Relaxed structures from a DFT study of SiI2CH3 adsorbed on Si-terminated hexagonal MoSi2(10-11)

They can include metastable forms and reference structures, such as a clean host or a free molecule. Learned potentials proposed many of the starting structures, and made any amorphous part.

A slab (CH3I2Mo18Si43), relaxed in rev-vdW-DF2 with the first 27 atoms held:
67
Lattice="10.3614 0 0 -1.1248 10.3002 0 0 0 25" pbc="T T F"
Si 4.466 0.665 6
Si 9.451 2.389 6.018
Si 7.545 4.098 6
Si 2.169 5.822 6.018
Si 0.262 7.532 6
Si 5.248 9.255 6.018
Si 1.502 1.751 6.596
Si 4.58 5.184 6.596
Si 7.659 8.617 6.596
Si 7.383 1.099 7.139
Mo 5.476 2.832 7.148
Si 0.1 4.532 7.139
Mo 8.555 6.265 7.148
Si 3.179 7.965 7.139
Mo 1.273 9.699 7.148
Mo 9.818 0.487 7.717
Mo 2.536 3.92 7.717
Mo 5.614 7.354 7.717
Si 3.408 1.566 8.296
Mo 8.417 3.292 8.287
Si 6.487 4.999 8.296
Mo 1.134 6.726 8.287
Si -0.796 8.433 8.296
Mo 4.213 10.159 8.287
Si 0.491 2.657 8.839
Si 3.57 6.09 8.839
Si 6.649 9.524 8.839
Si 1.388 0.364 9.363
Si 6.375 2.103 9.418
Si 4.479 3.804 9.358
Si 9.421 5.547 9.419
Si 7.538 7.23 9.397
Si 2.159 8.966 9.42
Si 1.45 4.906 10.01
Si 8.775 1.47 10.072
Si 4.566 8.337 10.083
Mo 2.355 2.558 10.479
Mo 5.439 5.964 10.542
Mo 8.5 9.419 10.474
Si 4.271 0.815 10.556
Si 0.065 7.7 10.589
Si 7.344 4.266 10.698
Mo 9.814 3.629 11.103
Mo 2.494 7.071 11.135
Mo 6.702 0.183 11.179
Mo 5.206 3.002 11.586
Mo 8.425 6.506 11.645
Mo 1.047 9.933 11.602
Si 3.227 4.687 11.746
Si 0.282 1.277 11.84
Si 6.479 8.119 11.831
Si 0.462 5.794 12.193
Si 3.428 9.326 12.245
Si 7.653 2.355 12.285
Si 3.183 1.712 12.825
Si 1.436 3.426 12.845
Si 4.473 7.037 12.815
Si 9.413 8.662 12.817
Si 7.622 10.286 12.831
Si 5.298 4.897 13.056
I 7.761 5.653 14.379
Si 7.84 2.993 14.542
H 5.468 2.789 15.296
C 6.449 2.548 15.728
I 9.931 2.576 15.832
H 6.498 1.459 15.891
H 6.575 3.051 16.696

A slab (CH3I2Mo18Si43), relaxed in rev-vdW-DF2 with the first 27 atoms held:
67
Lattice="10.3614 0 0 -1.1248 10.3002 0 0 0 25" pbc="T T F"
Si 4.466 0.665 6
Si 9.451 2.389 6.018
Si 7.545 4.098 6
Si 2.169 5.822 6.018
Si 0.262 7.532 6
Si 5.248 9.255 6.018
Si 1.502 1.751 6.596
Si 4.58 5.184 6.596
Si 7.659 8.617 6.596
Si 7.383 1.099 7.139
Mo 5.476 2.832 7.148
Si 0.1 4.532 7.139
Mo 8.555 6.265 7.148
Si 3.179 7.965 7.139
Mo 1.273 9.699 7.148
Mo 9.818 0.487 7.717
Mo 2.536 3.92 7.717
Mo 5.614 7.354 7.717
Si 3.408 1.566 8.296
Mo 8.417 3.292 8.287
Si 6.487 4.999 8.296
Mo 1.134 6.726 8.287
Si -0.796 8.433 8.296
Mo 4.213 10.159 8.287
Si 0.491 2.657 8.839
Si 3.57 6.09 8.839
Si 6.649 9.524 8.839
Si 1.38 0.365 9.398
Si 6.364 2.1 9.42
Si 4.466 3.798 9.365
Si 9.455 5.536 9.416
Si 7.558 7.237 9.354
Si 2.137 8.979 9.42
Si 4.528 8.341 10.01
Si 8.771 1.469 10.084
Si 1.49 4.909 10.083
Mo 2.342 2.556 10.477
Mo 5.429 5.993 10.48
Mo 8.516 9.397 10.541
Si 4.269 0.835 10.587
Si 7.351 4.246 10.554
Si 0.059 7.699 10.7
Mo 6.698 0.206 11.135
Mo 2.529 7.065 11.108
Mo 9.784 3.615 11.18
Mo 5.253 3.064 11.602
Mo 8.281 6.435 11.579
Mo 1.142 9.941 11.645
Si 6.318 8.128 11.739
Si 0.32 1.249 11.834
Si 3.366 4.711 11.844
Si 7.638 2.454 12.247
Si 3.54 9.234 12.189
Si 0.343 5.791 12.297
Si 8.68 0.15 12.815
Si 3.256 1.793 12.816
Si 1.462 3.42 12.837
Si 6.279 5.135 12.815
Si 4.538 6.864 12.828
Si 8.376 8.302 13.084
I 0.495 9.056 14.375
Si 0.719 6.39 14.539
H 3.155 6.537 15.097
C 2.253 6.148 15.592
H 2.387 5.069 15.767
I 9.177 5.743 16.009
H 2.119 6.651 16.561

A slab (CH3I2Mo18Si43), relaxed in rev-vdW-DF2 with the first 27 atoms held:
67
Lattice="10.3614 0 0 -1.1248 10.3002 0 0 0 25" pbc="T T F"
Si 4.466 0.665 6
Si 9.451 2.389 6.018
Si 7.545 4.098 6
Si 2.169 5.822 6.018
Si 0.262 7.532 6
Si 5.248 9.255 6.018
Si 1.502 1.751 6.596
Si 4.58 5.184 6.596
Si 7.659 8.617 6.596
Si 7.383 1.099 7.139
Mo 5.476 2.832 7.148
Si 0.1 4.532 7.139
Mo 8.555 6.265 7.148
Si 3.179 7.965 7.139
Mo 1.273 9.699 7.148
Mo 9.818 0.487 7.717
Mo 2.536 3.92 7.717
Mo 5.614 7.354 7.717
Si 3.408 1.566 8.296
Mo 8.417 3.292 8.287
Si 6.487 4.999 8.296
Mo 1.134 6.726 8.287
Si -0.796 8.433 8.296
Mo 4.213 10.159 8.287
Si 0.491 2.657 8.839
Si 3.57 6.09 8.839
Si 6.649 9.524 8.839
Si 1.389 0.373 9.383
Si 6.374 2.107 9.429
Si 4.469 3.803 9.377
Si 9.444 5.54 9.427
Si 7.547 7.237 9.369
Si 2.16 8.961 9.425
Si 8.772 1.476 10.08
Si 1.486 4.912 10.062
Si 4.568 8.343 10.081
Si 4.295 0.813 10.546
Mo 2.338 2.551 10.521
Mo 5.422 5.99 10.482
Mo 8.499 9.418 10.477
Si 7.357 4.271 10.585
Si 0.069 7.699 10.582
Mo 6.711 0.192 11.189
Mo 9.779 3.624 11.185
Mo 2.496 7.059 11.166
Mo 5.275 3.042 11.616
Mo 8.336 6.489 11.599
Mo 1.06 9.902 11.62
Si 0.291 1.246 11.834
Si 3.42 4.733 11.825
Si 6.465 8.136 11.823
Si 7.678 2.41 12.239
Si 3.471 9.249 12.235
Si 0.359 5.853 12.255
Si 3.384 1.602 12.739
Si 1.475 3.531 12.713
Si 6.318 5.17 12.825
Si 4.567 6.883 12.847
Si 9.377 8.584 12.82
Si 7.648 10.295 12.836
Si 1.749 3.501 15.05
H 4.073 4.275 15.354
I 0.701 5.747 15.544
H 3.913 2.544 15.786
C 3.437 3.531 15.859
I 0.346 1.752 16.092
H 3.325 3.806 16.918

A slab (CH3I2Mo18Si43), relaxed in rev-vdW-DF2 with the first 27 atoms held:
67
Lattice="10.3614 0 0 -1.1248 10.3002 0 0 0 25" pbc="T T F"
Si 4.466 0.665 6
Si 9.451 2.389 6.018
Si 7.545 4.098 6
Si 2.169 5.822 6.018
Si 0.262 7.532 6
Si 5.248 9.255 6.018
Si 1.502 1.751 6.596
Si 4.58 5.184 6.596
Si 7.659 8.617 6.596
Si 7.383 1.099 7.139
Mo 5.476 2.832 7.148
Si 0.1 4.532 7.139
Mo 8.555 6.265 7.148
Si 3.179 7.965 7.139
Mo 1.273 9.699 7.148
Mo 9.818 0.487 7.717
Mo 2.536 3.92 7.717
Mo 5.614 7.354 7.717
Si 3.408 1.566 8.296
Mo 8.417 3.292 8.287
Si 6.487 4.999 8.296
Mo 1.134 6.726 8.287
Si -0.796 8.433 8.296
Mo 4.213 10.159 8.287
Si 0.491 2.657 8.839
Si 3.57 6.09 8.839
Si 6.649 9.524 8.839
Si 1.391 0.37 9.377
Si 6.365 2.107 9.427
Si 4.468 3.804 9.369
Si 9.442 5.527 9.425
Si 7.546 7.24 9.383
Si 2.17 8.974 9.429
Si 8.768 1.479 10.061
Si 1.489 4.91 10.081
Si 4.568 8.343 10.08
Mo 2.343 2.557 10.482
Mo 5.42 5.984 10.477
Si 0.091 7.68 10.546
Mo 8.495 9.418 10.522
Si 4.279 0.838 10.585
Si 7.351 4.266 10.582
Mo 6.7 0.191 11.185
Mo 9.778 3.626 11.166
Mo 2.507 7.059 11.189
Mo 5.257 3.055 11.598
Mo 8.343 6.469 11.62
Mo 1.072 9.909 11.616
Si 0.34 1.299 11.825
Si 3.387 4.702 11.823
Si 6.449 8.113 11.834
Si 0.392 5.816 12.235
Si 3.475 9.277 12.239
Si 7.642 2.419 12.254
Si 8.756 0.1 12.713
Si -0.818 8.469 12.739
Si 3.239 1.737 12.825
Si 1.488 3.449 12.846
Si 6.298 5.151 12.82
Si 4.569 6.862 12.836
Si 9.024 0.071 15.052
H 0.987 0.84 15.364
I 7.981 2.319 15.546
H -0.302 9.408 15.789
C 0.349 0.096 15.864
I 6.492 8.623 16.089
H 0.233 0.366 16.924

A slab (CH3I2Mo18Si43), relaxed in rev-vdW-DF2 with the first 27 atoms held:
67
Lattice="10.3614 0 0 -1.1248 10.3002 0 0 0 25" pbc="T T F"
Si 4.466 0.665 6
Si 9.451 2.389 6.018
Si 7.545 4.098 6
Si 2.169 5.822 6.018
Si 0.262 7.532 6
Si 5.248 9.255 6.018
Si 1.502 1.751 6.596
Si 4.58 5.184 6.596
Si 7.659 8.617 6.596
Si 7.383 1.099 7.139
Mo 5.476 2.832 7.148
Si 0.1 4.532 7.139
Mo 8.555 6.265 7.148
Si 3.179 7.965 7.139
Mo 1.273 9.699 7.148
Mo 9.818 0.487 7.717
Mo 2.536 3.92 7.717
Mo 5.614 7.354 7.717
Si 3.408 1.566 8.296
Mo 8.417 3.292 8.287
Si 6.487 4.999 8.296
Mo 1.134 6.726 8.287
Si -0.796 8.433 8.296
Mo 4.213 10.159 8.287
Si 0.491 2.657 8.839
Si 3.57 6.09 8.839
Si 6.649 9.524 8.839
Si 1.386 0.373 9.376
Si 6.361 2.086 9.426
Si 4.468 3.804 9.383
Si 9.452 5.542 9.428
Si 7.545 7.238 9.378
Si 2.162 8.985 9.418
Si 8.773 1.477 10.086
Si 1.483 4.902 10.07
Si 4.563 8.347 10.069
Mo 2.342 2.553 10.48
Si 7.378 4.244 10.528
Mo 5.409 5.98 10.539
Mo 8.505 9.424 10.476
Si 4.281 0.826 10.593
Si 0.061 7.708 10.58
Mo 2.469 7.071 11.118
Mo 6.71 0.183 11.187
Mo 9.792 3.622 11.192
Mo 5.268 3.036 11.62
Mo 8.355 6.482 11.616
Mo 1.063 9.917 11.607
Si 0.321 1.271 11.833
Si 3.36 4.695 11.828
Si 6.476 8.134 11.837
Si 7.679 2.385 12.235
Si 0.403 5.846 12.222
Si 3.451 9.243 12.252
Si 6.526 5.016 12.725
Si 4.448 6.951 12.748
Si 3.222 1.717 12.817
Si 1.514 3.449 12.846
Si 9.405 8.607 12.826
Si 7.651 10.294 12.836
Si 4.278 6.381 15.048
H 4.12 3.923 15.267
I 1.881 6.846 15.577
H 5.758 4.501 15.707
C 4.682 4.71 15.793
I 5.69 8.107 16.14
H 4.397 4.716 16.855
